Relaxed structures: amorphous Si95Al5 oxynitride with 44% N

A learned potential made each cell by melting and quenching, and DFT then relaxed it at 0 K.

A cell of the glass, with its volume free (Al2N28O35Si37), relaxed in r2SCAN+rVV10:
102
Lattice="10.7474 0 0 0 10.7474 0 0 0 10.7474" pbc="T T T"
O 9.07 5.016 0.027
N 4.661 1.551 0.084
O 6.918 2.869 0.092
N 8.133 7.536 0.102
Si 9.316 8.789 0.229
O 9.096 1.749 0.407
O 10.654 7.912 0.457
O 4.856 4.374 0.629
Si 5.284 5.94 0.784
Si 10.213 0.755 0.997
Si 8.391 6.085 1.117
O 1.426 6.059 1.363
N 9.206 10.089 1.415
Si 5.11 1.073 1.697
N 6.754 5.768 1.68
O 4.044 6.491 1.7
Si 0.186 7.016 1.79
O 6.645 0.461 1.855
Si 2.717 5.693 2.241
O 0.312 1.256 2.29
O 3.056 4.129 2.344
O 4.133 10.662 2.266
N 9.539 6.206 2.393
Si 7.833 10.229 2.465
O 4.736 2.267 2.736
O 7.348 8.678 2.72
O 0.678 8.199 2.807
Si 6.411 5.349 3.318
O 0.092 3.767 3.413
O 8.995 2.066 3.521
Si 10.625 2.193 3.544
Si 3.911 3.44 3.537
O 2.313 6.099 3.74
Al 9.492 4.865 3.828
Si 4.11 10.364 3.849
O 5.92 6.811 3.957
N 7.678 4.564 4.063
Si 6.602 8.345 4.117
Si 1.101 8.978 4.105
O 8.034 10.59 4.074
N 5.213 4.354 4.225
O 5.311 9.323 4.192
N 2.663 9.606 4.181
Si 8.185 1.337 4.704
O 2.72 3.203 4.663
O 6.72 2.009 4.756
O 0.377 1.417 4.909
Si 6.625 3.616 5.042
O 10.621 9.581 5.002
O 4.325 0.713 5.083
Si 2.335 6.464 5.297
N 1.447 7.924 5.498
O 9.687 4.855 5.579
N 3.809 7.242 5.582
Si 3.045 8.718 5.635
N 7.105 7.964 5.691
Al 5.529 6.838 5.849
Si 2.028 3.791 6.042
N 8.907 1.701 6.248
N 1.432 5.392 6.207
Si 0.079 8.572 6.368
Si 10.641 1.693 6.474
Si 4.526 0.24 6.647
N 9.74 7.286 6.644
O 0.826 2.984 6.738
Si 10.453 5.669 6.694
N 6.803 3.576 6.796
Si 8.258 8.198 6.9
N 3.365 9.749 6.901
O 6.062 10.419 6.874
O 3.339 3.731 6.991
O 9.208 9.644 7.036
Si 7.889 2.329 7.501
N 5.25 6.019 7.457
N 0.807 9.07 7.854
N 0.201 0.891 8.011
N 4.363 1.311 7.959
Si 6.193 4.701 8
Si 3.734 2.853 8.247
O 10.242 5.23 8.26
Si 2.486 9.176 8.334
Si 10.26 10.079 8.274
N 7.298 8.502 8.363
Si 6.669 10.185 8.388
N 7.488 0.98 8.699
N 7.515 5.629 8.734
Si 4.458 6.871 8.702
N 3.102 7.693 8.724
N 8.667 3.141 8.804
N 5.07 3.701 8.943
O 2.355 2.481 9.15
Si 8.957 4.785 9.157
Si 1.474 1.08 9.268
N 2.663 10.549 9.395
Si 4.258 0.462 9.512
Si 7.13 7.186 9.492
O 5.42 10.051 9.46
O 9.513 9.708 9.644
Si 8.053 2.067 9.986
N 5.499 6.828 10.075
Si 5.36 3.127 10.508
O 0.624 0.767 10.614

A cell of the glass, with its volume free (Al2N26O34Si35), relaxed in r2SCAN+rVV10:
97
Lattice="10.9503 0 0 0 10.9503 0 0 0 10.9503" pbc="T T T"
Si 8.075 7.97 0.111
Si 5.874 5.855 0.202
N 9.664 7.36 0.44
O 1.786 2.752 0.572
N 0.262 5.397 0.627
N 2.939 5.054 0.736
O 6.524 4.448 0.769
N 8.635 10.947 0.83
Si 9.4 1.503 0.987
Si 7.063 10.363 1.044
Si 2.792 1.576 1.059
O 8.395 2.782 1.112
Si 1.423 4.27 1.122
Si 8.011 4.286 1.374
N 5.104 6.57 1.534
N 7.11 8.624 1.465
N 4.437 9.33 1.475
O 1.821 0.44 1.749
Si 10.096 6.359 1.772
O 4.079 2.064 1.936
O 6.282 0.374 2.096
Si 5.578 8.124 2.089
N 8.824 5.37 2.227
Si 3.833 5.584 2.158
N 10.421 1.676 2.371
Si 0.609 0.491 2.837
N 0.961 4.13 2.803
Si 5.114 1.143 2.893
O 2.281 8.902 2.878
N 0.178 7.089 2.971
Si 3.78 9.494 3.051
O 4.551 4.605 3.357
N 2.724 6.109 3.402
Si 0.072 2.824 3.525
N 3.951 0.12 3.611
Si 1.098 5.725 3.551
N 4.914 8.29 3.719
Si 0.944 8.5 3.69
N 0.148 10.07 3.797
O 5.974 1.992 3.991
N 1.06 1.507 4.297
O 9.969 3.456 4.591
Si 3.624 5.231 4.59
Al 2.947 1.015 4.873
O 0.551 5.521 5.046
O 8.892 5.942 5.149
O 1.53 8.13 5.211
Si 0.575 0.018 5.272
Si 10.08 4.864 5.405
Si 5.031 7.714 5.374
Si 5.634 1.65 5.562
O 4.068 2.027 5.665
O 2.796 4.326 5.712
O 6.646 7.505 5.662
O 5.918 0.057 5.809
N 2.139 10.631 5.762
N 4.227 6.235 5.853
O 6.737 4.943 6.139
Si 7.63 6.298 6.133
Si 2.437 9.063 6.252
N 4.178 8.885 6.367
O 6.556 2.442 6.647
O 10.657 10.799 6.642
O 10.246 4.583 6.996
Si 3.566 5.021 7.014
Si 5.162 10.203 7.002
Si 6.266 3.895 7.273
O 4.688 4.01 7.535
N 8.343 6.459 7.68
O 4.381 0.379 7.846
N 1.594 8.971 7.801
O 6.284 9.505 7.942
Si 0.562 10.461 8.044
Si 9.845 5.682 8.093
O 2.753 5.276 8.446
O 1.553 0.712 8.47
O 6.906 4.348 8.693
O 0.073 6.583 8.839
Al 3.13 0.353 8.993
O 8.101 0.429 8.974
Si 7.734 5.685 9.121
Si 2.416 8.471 9.165
Si 7.083 10.108 9.208
O 10.573 10.084 9.276
N 9.253 5.102 9.626
N 3.443 9.579 9.706
N 8.286 9.161 9.917
O 4.784 5.648 9.957
Si 3.182 5.676 10.025
O 2.446 7.147 10.041
Si 9.267 10.791 10.053
Si 10.385 6.184 10.338
N 7.096 6.689 10.36
O 10.132 1.314 10.498
N 6.032 10.455 10.547
O 3.539 0.778 10.761
Si 4.445 10.119 10.947

A cell of the glass, with its volume free (Al2N28O35Si37), relaxed in r2SCAN+rVV10:
102
Lattice="10.7056 0 0 0 10.7056 0 0 0 10.7056" pbc="T T T"
N 0.606 10.447 0.015
Al 8.904 3.997 0.104
O 8.742 7.818 0.208
O 7.185 4.101 0.274
O 0.662 7.722 0.325
Si 7.971 1.233 0.424
O 2.497 1.661 0.536
O 6.173 8.905 0.494
N 10.064 5.392 0.69
N 8.606 10.372 0.827
N 2.37 4.674 0.878
Si 7.78 8.901 0.876
O 6.471 1.21 1.014
N 9.077 2.369 0.968
Si 10.24 10.321 1.291
Si 2.25 3.023 1.412
N 6.072 6.26 1.375
Si 0.784 5.047 1.551
Si 5.808 7.869 1.749
O 4.264 0.165 1.76
Si 0.984 7.957 1.901
N 0.672 3.376 2.083
O 2.174 9.053 2.141
Si 5.609 0.959 2.314
Si 10.063 2.298 2.327
N 10.64 0.696 2.543
O 1.109 6.454 2.478
N 7.437 8.281 2.475
O 3.325 2.922 2.621
N 10.342 8.903 2.552
Si 3.575 9.699 2.676
N 4.612 8.351 2.915
O 7.849 4.572 3.004
Al 7.213 6.169 3.133
O 5.666 2.343 3.169
Si 8.756 8.394 3.53
O 6.105 10.65 3.508
O 9.189 2.398 3.709
Si 10.44 10.292 3.796
Si 2.971 3.442 4.105
O 2.046 4.765 4.074
Si 8.441 3.728 4.219
N 8.681 6.916 4.221
N 3.468 10.521 4.171
O 9.022 9.775 4.424
N 5.851 6.431 4.477
Si 4.855 7.824 4.554
O 2.079 2.223 4.695
Si 5.722 2.759 4.732
Si 5.105 10.628 4.818
N 4.434 3.912 4.936
O 0.858 10.497 4.906
Si 2.249 0.638 5.015
O 9.627 4.513 4.996
Si 1.847 5.952 5.132
O 7.149 3.379 5.18
O 0.419 6.696 5.184
N 3.462 6.861 5.285
Si 4.808 5.509 5.417
Si 9.575 6.099 5.367
N 5.305 9.154 5.645
N 5.371 1.373 5.692
O 2.706 0.662 6.52
N 2.148 5.407 6.681
O 8.893 6.014 6.833
O 7.036 7.791 7.045
Si 3.151 6.727 7.119
N 4.884 5.67 7.25
Si 6.107 9.147 7.211
O 8.93 1.924 7.263
Si 5.747 1.352 7.374
O 0.546 3.419 7.445
N 6.896 0.001 7.457
O 5.924 2.951 7.831
Si 1.888 4.229 7.832
Si 3.02 1.411 7.895
N 3.242 3.15 7.924
N 2.663 7.961 8.029
Si 8.353 0.636 8.125
Si 6.097 6.911 8.093
Si 9.859 2.956 8.177
O 4.505 0.83 8.288
Si 4.745 4.024 8.275
Si 8.707 5.729 8.417
O 9.684 10.399 8.398
N 5.249 8.358 8.555
N 1.863 0.686 8.854
N 9.067 4.177 8.937
O 9.876 6.73 8.989
O 2.096 5.174 9.141
N 7.087 6.043 9.127
Si 0.209 0.45 9.195
Si 3.642 8.338 9.32
O 10.399 1.974 9.362
O 7.774 1.257 9.52
N 4.741 4.746 9.857
Si 3.209 5.454 10.322
O 3.302 9.664 10.283
Si 2.269 0.218 10.445
O 3.546 7.07 10.448
Si 6.268 5.333 10.62
Si 10.029 6.887 10.573

A cell of the glass, with its volume free (Al2N28O35Si37), relaxed in r2SCAN+rVV10:
102
Lattice="10.84 0 0 0 10.84 0 0 0 10.84" pbc="T T T"
N 0.106 6.406 0.124
O 10.758 9.413 0.161
O 9.965 3.902 0.303
Si 10.6 2.452 0.405
N 5.848 4.138 0.667
O 8.851 7.76 0.678
N 9.485 1.231 0.848
O 8.147 5.503 0.806
N 3.069 4.067 0.94
Si 9.772 5.38 0.868
O 2.874 9.811 0.981
O 6.594 1.473 1.208
Si 10.135 10.498 1.213
O 6.268 8.114 1.331
N 8.474 10.032 1.604
Si 8.019 0.839 1.696
Si 7.826 8.499 1.667
Si 6.288 2.976 1.818
N 0.761 2.574 1.855
Si 1.979 3.727 2.009
N 0.593 10.788 2.283
O 7.844 3.259 2.411
Si 2.239 10.285 2.44
N 9.837 5.323 2.523
Si 0.891 1.416 3.176
N 5.188 3.026 3.189
Si 8.545 4.471 3.244
O 7.948 7.909 3.226
O 7.869 0.892 3.326
N 2.762 1.001 3.258
N 1.704 4.422 3.55
N 7.016 5.309 3.577
Si 0.118 5.162 3.786
N 2.07 9.179 3.766
O 0.443 6.757 3.955
Si 4.131 1.844 4.084
Si 7.105 6.877 4.066
Si 5.622 4.375 4.189
Si 0.763 8.245 4.457
O 10.134 9.02 4.526
N 10.813 1.594 4.638
N 9.656 4.183 4.589
N 4.321 5.375 4.642
O 5.455 0.872 4.656
Si 7.111 0.867 4.71
O 4.16 7.942 4.734
Si 2.836 4.492 4.9
Si 2.966 8.875 5.236
N 3.346 2.851 5.321
O 7.651 10.145 5.333
Si 9.631 2.742 5.53
N 6.426 7.28 5.498
O 6.183 3.944 5.612
Si 4.745 6.73 5.649
N 7.95 1.988 5.665
Si 9.268 9.691 5.688
O 1.909 5.373 5.9
N 1.628 8.097 5.94
Si 0.337 1.047 6.272
Al 6.816 8.814 6.411
O 3.66 9.788 6.357
Si 7.08 3.12 6.621
O 10.542 6.656 6.592
O 10.142 10.631 6.597
N 1.878 0.777 6.749
O 8.638 8.533 6.734
Si 1.38 6.64 6.791
Si 2.86 2.277 6.971
N 10.479 2.431 6.996
O 8.398 3.958 7.016
O 4.297 6.741 7.172
Si 9.444 7.324 7.574
Si 3.056 10.713 7.568
N 4.092 1.231 7.707
O 5.97 9.558 7.651
O 6.091 2.952 7.849
N 2.099 3.386 7.896
O 8.259 6.294 7.899
Si 0.521 3.194 8.329
Si 8.766 4.791 8.339
N 1.831 6.519 8.43
N 10.456 4.73 8.636
Si 5.293 1.857 8.732
Al 3.656 6.528 8.842
O 2.628 9.893 8.941
O 6.589 0.845 9.026
N 10.239 7.677 8.97
Si 6.095 10.159 9.151
Si 0.409 6.157 9.259
O 7.752 4.263 9.468
O 4.208 5.048 9.51
O 0.355 2.251 9.739
O 6.871 8.97 9.921
O 4.566 2.479 10.019
O 6.387 6.428 10.064
N 4.185 7.915 10.107
O 4.788 10.456 10.101
Si 3.498 9.479 10.299
Si 5.829 7.835 10.582
Si 10.175 7.949 10.624
Si 4.282 3.962 10.663
Si 6.98 5.053 10.653

A cell of the glass, with its volume free (Al2N26O34Si35), relaxed in r2SCAN+rVV10:
97
Lattice="10.6122 0 0 0 10.6122 0 0 0 10.6122" pbc="T T T"
O 5.285 0.287 0.046
N 8.331 5.81 0.145
Si 2.195 1.733 0.369
O 3.998 8.47 0.453
O 7.944 10.406 0.499
N 0.948 2.869 0.684
O 1.428 7.834 0.652
O 9.499 8.27 0.851
N 9.076 3.206 1.052
Al 7.256 2.802 1.273
O 5.761 5.879 1.271
Si 4.2 5.41 1.365
Si 2.796 8.019 1.436
Si 8.957 5.004 1.473
Si 8.781 9.512 1.593
O 2.783 1.247 1.809
Si 10.593 3.287 2.014
O 3.284 6.582 2.044
O 10.46 4.953 2.149
O 10.13 10.362 2.126
O 4.14 4.042 2.231
O 2.557 9.219 2.508
O 7.851 5.041 2.636
O 4.921 10.37 2.588
Si 3.293 0.036 2.736
O 7.745 8.842 2.675
N 6.414 2.591 2.882
O 8.252 0.737 3.09
Si 9.895 0.708 3.433
N 10.321 2.46 3.468
Si 5.12 3.566 3.476
Si 7.202 1.582 3.998
Si 7.303 5.391 4.168
Si 7.243 8.464 4.178
Si 5.065 10.311 4.223
N 5.656 5.017 4.278
N 3.463 0.329 4.446
O 7.591 6.946 4.47
N 5.572 8.73 4.611
O 6.137 0.732 4.844
N 4.112 3.089 4.766
Si 9.462 3.209 4.821
N 10.512 10.604 4.857
O 8.282 2.091 5.083
N 8.462 4.577 5.12
Al 4.029 4.917 5.229
O 8.03 9.435 5.204
Si 3.327 1.748 5.413
N 1.647 2.127 5.599
O 3.887 6.805 5.781
N 2.245 4.991 5.922
Si 9.368 9.827 5.965
Si 4.885 8.132 6.052
Si 0.552 0.912 6.212
N 10.284 3.494 6.35
Si 1.397 3.596 6.465
O 3.844 9.245 6.601
O 9.884 8.475 6.683
Si 8.785 4.308 6.83
Si 2.584 6.376 6.829
N 9.46 0.587 6.999
N 3.841 1.338 7.098
O 1.567 7.572 7.126
O 6.029 7.661 7.075
N 1.437 0.15 7.487
Si 3.149 10.426 7.507
O 8.812 5.682 7.592
N 7.893 3.148 7.731
Si 0.205 8.051 7.945
O 2.103 3.331 7.953
Si 8.64 1.595 8.123
O 3.435 6.061 8.164
Si 3.533 2.574 8.299
N 4.916 3.626 8.308
Si 6.598 7.582 8.622
Si 6.531 2.948 8.836
O 8.157 7.485 8.902
Si 0.532 0.275 9.015
N 7.129 1.236 8.968
Si 4.492 5.195 9.015
O 3.439 9.895 8.999
N 10.015 1.642 9.216
Si 9.161 6.022 9.18
N 5.945 6.084 9.221
N 0.007 6.871 9.202
N 0.098 9.278 9.164
O 9.97 4.393 9.385
N 6.105 9.047 9.364
O 3.303 2.151 9.87
Si 4.604 9.527 10.034
Si 6.761 10.532 9.992
Si 10.178 3.038 10.183
O 1.47 0.453 10.333
N 6.581 3.65 10.431
Si 0.1 8.102 10.402
O 3.736 5.058 10.462
Si 6.676 5.394 10.609

A cell of the glass, with its volume free (Al2N28O35Si37), relaxed in r2SCAN+rVV10:
102
Lattice="11.138 0 0 0 11.138 0 0 0 11.138" pbc="T T T"
Si 2.316 11.118 0.046
Si 9.539 4.926 0.255
N 2.038 4.118 0.549
Si 9.111 7.953 0.618
O 3.943 7.016 0.679
O 10.784 8.351 0.84
O 2.15 1.379 0.862
O 4.669 4.288 0.928
O 1.781 9.864 0.92
O 5.617 1.763 0.963
Si 1.317 5.614 0.989
O 10.942 5.135 1.132
Si 1.475 2.73 1.488
N 8.442 4.988 1.604
O 11.045 2.369 1.702
N 7.236 10.457 1.677
N 10.429 10.799 1.746
Si 0.389 9.622 1.754
O 8.638 1.982 1.884
Si 5.176 3.154 1.915
O 6.087 6.254 1.997
Al 7.023 1.096 2.096
Al 4.827 7.399 2.061
N 8.302 7.813 2.1
Si 10.138 1.161 2.289
O 1.742 6.401 2.34
Si 8.317 3.548 2.479
Si 7.621 6.2 2.455
N 6.653 3.279 2.704
Si 7.515 9.23 2.841
O 1.885 3.088 2.978
N 3.577 8.334 3.029
O 0.833 8.788 3.104
N 4.383 2.441 3.247
Si 2.02 7.681 3.322
N 6.164 8.4 3.554
O 9.764 1.062 3.887
O 9.09 3.738 3.894
N 6.912 1.073 4.01
Si 5.915 2.461 4.085
Si 3.021 3.135 4.129
O 3.429 4.759 4.195
N 7.566 5.867 4.2
Si 4.6 8.553 4.34
N 8.341 9.862 4.357
Si 8.413 0.496 4.58
Si 6.494 7.046 4.752
N 2.158 7.099 4.94
Si 8.637 4.729 5.132
N 4.863 6.948 5.086
O 5.579 3.55 5.217
Si 3.474 5.96 5.219
O 4.486 9.744 5.407
N 2.539 2.606 5.563
N 9.843 5.696 5.781
Si 8.35 8.977 5.767
O 7.213 7.89 5.984
O 8.647 0.743 6.168
N 7.949 3.651 6.321
O 2.59 0.005 6.515
Si 10.272 7.026 6.48
Si 2.121 7.368 6.624
Si 6.226 3.568 6.703
Si 2.504 1.635 6.833
Si 3.689 10.021 6.816
N 3.061 5.931 6.943
N 9.517 8.588 6.878
Si 8.07 2.036 7.011
N 6.365 1.859 7.068
N 0.549 7.603 7.182
O 2.909 8.656 7.2
N 5.509 4.624 7.724
O 1.199 1.765 7.846
O 3.825 1.841 7.817
O 11.116 10.593 7.792
Si 10.902 9.022 7.873
Si 5.227 1.075 8.026
Si 4.097 5.259 8.089
N 4.795 10.483 8.06
O 8.735 1.961 8.432
Si 0.539 0.652 8.8
O 10.984 8.615 9.428
O 5.821 1.307 9.532
N 3.642 5.479 9.711
O 3.846 8.433 9.71
Si 4.718 9.864 9.705
O 1.641 11.045 9.721
O 10.621 1.21 9.865
Si 9.173 1.989 9.995
O 3.825 2.674 10.341
O 6.253 9.817 10.283
Si 3.231 7.065 10.422
Si 11.136 7.459 10.532
N 9.268 3.516 10.605
O 8.18 0.726 10.687
Si 4.751 1.399 10.713
N 9.602 6.621 10.745
N 1.512 6.778 10.762
O 8.603 9.168 10.839
N 3.984 11.017 10.81
Si 3.537 4.17 10.881
Si 7.578 10.396 11.101
